Relaxed surfaces of YMoC2 (Pnma)

Miller indices refer to the conventional cell with roughly a = 5.7 Å, b = 3.4 Å, c = 10.8 Å. A slab's termination, or an adsorbate's site, needn't be the most stable one. Unless it was free, the lattice is the bulk crystal's, which may come from another functional.

A (010) slab with H added as an adsorbate (C48HMo24Y24), relaxed in RPBE with the first 48 atoms held:
97
Lattice="-11.4651 0 0 -5.7326 -10.8224 0 0 0 23.8485" pbc="T T F"
C -12.438 -8.218 6.455
C -6.705 -8.218 6.455
C -15.304 -8.016 6.455
C -9.571 -8.016 6.455
C -12.647 -5.212 6.512
C -6.914 -5.212 6.512
Y -9.01 -4.036 6.52
Y -3.278 -4.036 6.52
Y -11.877 -1.375 6.52
Y -6.144 -1.375 6.52
C -9.78 -0.199 6.512
C -4.048 -0.199 6.512
Mo -13.908 -9.521 6.599
Mo -8.175 -9.521 6.599
Mo -11.041 -6.712 6.599
Mo -5.309 -6.712 6.599
C -10.537 -2.684 7.959
C -7.671 -2.727 7.959
C -4.805 -2.684 7.959
C -1.938 -2.727 7.959
C -13.026 -10.684 8.144
C -7.293 -10.684 8.144
Y -10.983 -9.337 8.121
Y -5.251 -9.337 8.121
Y -13.85 -6.897 8.121
Y -8.117 -6.897 8.121
C -10.16 -5.55 8.144
C -4.427 -5.55 8.144
Mo -11.989 -4.262 8.074
Mo -6.257 -4.262 8.074
Mo -9.123 -1.149 8.074
Mo -3.39 -1.149 8.074
Mo -13.772 -9.625 9.814
Mo -8.039 -9.625 9.814
Mo -10.905 -6.609 9.814
Mo -5.173 -6.609 9.814
C -12.738 -5.229 9.817
C -7.005 -5.229 9.817
Y -9.079 -3.917 9.807
Y -3.346 -3.917 9.807
Y -11.945 -1.494 9.807
Y -6.212 -1.494 9.807
C -9.872 -0.182 9.817
C -4.139 -0.182 9.817
C -15.249 -8.086 9.858
C -12.382 -8.148 9.858
C -9.516 -8.086 9.858
C -6.65 -8.148 9.858
C -13.064 -10.644 11.53
C -7.323 -10.644 11.53
Y -10.983 -9.332 11.538
Y -13.854 -6.907 11.542
Y -8.114 -6.902 11.536
C -10.188 -5.589 11.529
C -4.466 -5.603 11.538
Mo -12.031 -4.206 11.533
Mo -6.299 -4.202 11.544
C -10.549 -2.67 11.496
C -7.688 -2.732 11.502
C -4.818 -2.675 11.491
C -1.951 -2.742 11.489
Mo -9.168 -1.184 11.53
Mo -3.428 -1.195 11.533
Y -5.253 -9.331 11.564
C -12.778 -5.283 13.196
C -7.041 -5.267 13.221
Y -9.084 -3.93 13.235
Y -3.361 -3.935 13.221
Y -11.957 -1.484 13.219
Y -6.218 -1.483 13.236
C -9.906 -0.145 13.227
C -4.165 -0.143 13.191
Mo -13.785 -9.672 13.279
Mo -8.062 -9.655 13.277
Mo -10.935 -6.567 13.262
Mo -5.21 -6.567 13.287
C -15.274 -8.098 13.426
C -12.392 -8.131 13.379
C -9.518 -8.091 13.375
C -6.661 -8.137 13.37
Mo -11.904 -4.131 14.719
Mo -3.279 -1.301 14.741
C -13.063 -10.629 14.759
Y -11.03 -9.452 14.815
Y -13.922 -6.787 14.832
Y -8.194 -6.788 14.831
C -10.288 -5.614 14.826
C -4.559 -5.59 14.839
Mo -6.17 -4.104 14.765
Mo -9.105 -1.294 14.833
C -7.481 -10.587 14.885
Y -5.31 -9.48 14.885
C -7.629 -2.781 14.899
C -1.902 -2.809 14.858
C -10.496 -2.635 14.859
C -4.759 -2.599 14.905
H -9.885 -0.235 16.109

A (010) slab with H added as an adsorbate (C48HMo24Y24), relaxed in RPBE with the first 48 atoms held:
97
Lattice="-11.4651 0 0 -5.7326 -10.8224 0 0 0 23.8485" pbc="T T F"
C -12.438 -8.218 6.455
C -6.705 -8.218 6.455
C -15.304 -8.016 6.455
C -9.571 -8.016 6.455
C -12.647 -5.212 6.512
C -6.914 -5.212 6.512
Y -9.01 -4.036 6.52
Y -3.278 -4.036 6.52
Y -11.877 -1.375 6.52
Y -6.144 -1.375 6.52
C -9.78 -0.199 6.512
C -4.048 -0.199 6.512
Mo -13.908 -9.521 6.599
Mo -8.175 -9.521 6.599
Mo -11.041 -6.712 6.599
Mo -5.309 -6.712 6.599
C -10.537 -2.684 7.959
C -7.671 -2.727 7.959
C -4.805 -2.684 7.959
C -1.938 -2.727 7.959
C -13.026 -10.684 8.144
C -7.293 -10.684 8.144
Y -10.983 -9.337 8.121
Y -5.251 -9.337 8.121
Y -13.85 -6.897 8.121
Y -8.117 -6.897 8.121
C -10.16 -5.55 8.144
C -4.427 -5.55 8.144
Mo -11.989 -4.262 8.074
Mo -6.257 -4.262 8.074
Mo -9.123 -1.149 8.074
Mo -3.39 -1.149 8.074
Mo -13.772 -9.625 9.814
Mo -8.039 -9.625 9.814
Mo -10.905 -6.609 9.814
Mo -5.173 -6.609 9.814
C -12.738 -5.229 9.817
C -7.005 -5.229 9.817
Y -9.079 -3.917 9.807
Y -3.346 -3.917 9.807
Y -11.945 -1.494 9.807
Y -6.212 -1.494 9.807
C -9.872 -0.182 9.817
C -4.139 -0.182 9.817
C -15.249 -8.086 9.858
C -12.382 -8.148 9.858
C -9.516 -8.086 9.858
C -6.65 -8.148 9.858
C -13.049 -10.632 11.528
C -7.327 -10.645 11.541
Y -10.977 -9.33 11.537
Y -5.25 -9.335 11.54
Y -13.856 -6.895 11.533
Y -8.117 -6.908 11.543
C -10.188 -5.598 11.536
C -4.465 -5.587 11.523
Mo -12.023 -4.203 11.535
Mo -6.295 -4.213 11.534
C -10.555 -2.671 11.509
C -7.68 -2.737 11.494
C -4.815 -2.676 11.49
C -1.952 -2.734 11.494
Mo -9.15 -1.188 11.525
Mo -3.422 -1.198 11.537
Mo -13.797 -9.621 13.24
C -12.795 -5.295 13.216
C -7.051 -5.262 13.195
Y -9.095 -3.909 13.226
Y -3.373 -3.939 13.226
Y -6.21 -1.481 13.211
C -9.883 -0.169 13.202
C -4.169 -0.133 13.212
Mo -8.068 -9.69 13.286
C -15.258 -8.102 13.347
Mo -10.925 -6.57 13.266
Mo -5.223 -6.575 13.266
Y -11.913 -1.528 13.29
C -12.39 -8.141 13.383
C -9.525 -8.092 13.412
C -6.658 -8.144 13.396
Mo -11.961 -4.184 14.692
Mo -6.168 -4.098 14.748
Mo -8.948 -1.189 14.72
C -7.395 -10.647 14.829
Y -5.309 -9.453 14.829
Y -11.057 -9.443 14.848
Y -8.18 -6.766 14.827
C -10.248 -5.533 14.777
Mo -3.3 -1.308 14.753
C -13.208 -10.587 14.915
Y -13.942 -6.795 14.851
C -4.602 -5.656 14.859
C -7.626 -2.794 14.855
C -1.911 -2.81 14.871
C -4.769 -2.613 14.877
C -10.46 -2.496 15.189
H -10.566 -2.938 16.212

A (010) slab with H added as an adsorbate (C48HMo24Y24), relaxed in RPBE with the first 48 atoms held:
97
Lattice="-11.4651 0 0 -5.7326 -10.8224 0 0 0 23.8485" pbc="T T F"
C -12.438 -8.218 6.455
C -6.705 -8.218 6.455
C -15.304 -8.016 6.455
C -9.571 -8.016 6.455
C -12.647 -5.212 6.512
C -6.914 -5.212 6.512
Y -9.01 -4.036 6.52
Y -3.278 -4.036 6.52
Y -11.877 -1.375 6.52
Y -6.144 -1.375 6.52
C -9.78 -0.199 6.512
C -4.048 -0.199 6.512
Mo -13.908 -9.521 6.599
Mo -8.175 -9.521 6.599
Mo -11.041 -6.712 6.599
Mo -5.309 -6.712 6.599
C -10.537 -2.684 7.959
C -7.671 -2.727 7.959
C -4.805 -2.684 7.959
C -1.938 -2.727 7.959
C -13.026 -10.684 8.144
C -7.293 -10.684 8.144
Y -10.983 -9.337 8.121
Y -5.251 -9.337 8.121
Y -13.85 -6.897 8.121
Y -8.117 -6.897 8.121
C -10.16 -5.55 8.144
C -4.427 -5.55 8.144
Mo -11.989 -4.262 8.074
Mo -6.257 -4.262 8.074
Mo -9.123 -1.149 8.074
Mo -3.39 -1.149 8.074
Mo -13.772 -9.625 9.814
Mo -8.039 -9.625 9.814
Mo -10.905 -6.609 9.814
Mo -5.173 -6.609 9.814
C -12.738 -5.229 9.817
C -7.005 -5.229 9.817
Y -9.079 -3.917 9.807
Y -3.346 -3.917 9.807
Y -11.945 -1.494 9.807
Y -6.212 -1.494 9.807
C -9.872 -0.182 9.817
C -4.139 -0.182 9.817
C -15.249 -8.086 9.858
C -12.382 -8.148 9.858
C -9.516 -8.086 9.858
C -6.65 -8.148 9.858
C -13.053 -10.651 11.517
C -7.339 -10.631 11.542
Y -5.263 -9.326 11.546
Y -8.115 -6.905 11.547
C -10.184 -5.581 11.523
C -4.463 -5.601 11.543
Mo -12.027 -4.205 11.53
Mo -6.291 -4.219 11.538
C -10.553 -2.675 11.483
C -7.674 -2.74 11.49
C -4.814 -2.673 11.497
C -1.957 -2.736 11.491
Mo -9.162 -1.201 11.525
Mo -3.428 -1.202 11.536
Y -10.982 -9.324 11.577
Y -13.851 -6.904 11.552
Mo -13.824 -9.676 13.231
Mo -10.937 -6.537 13.245
C -12.766 -5.271 13.213
C -7.03 -5.271 13.197
Y -9.073 -3.922 13.216
Y -3.349 -3.946 13.234
Y -11.956 -1.479 13.216
Y -6.213 -1.461 13.235
C -4.159 -0.153 13.223
C -9.918 -0.138 13.178
Mo -8.098 -9.664 13.298
C -12.418 -8.136 13.328
Mo -5.199 -6.58 13.306
C -15.261 -8.106 13.39
C -9.552 -8.092 13.411
C -6.666 -8.14 13.415
Mo -11.895 -4.095 14.728
Mo -9.016 -1.305 14.729
Mo -3.295 -1.285 14.74
C -13.204 -10.603 14.815
C -7.428 -10.636 14.845
Y -5.321 -9.465 14.833
Y -8.197 -6.776 14.825
C -10.252 -5.569 14.772
Mo -6.134 -4.107 14.763
Y -13.856 -6.866 14.92
C -4.598 -5.658 14.898
C -7.633 -2.806 14.884
C -1.896 -2.786 14.866
C -10.498 -2.595 14.885
C -4.773 -2.628 14.857
Y -11.251 -9.265 15.007
H -12.502 -7.97 16.309
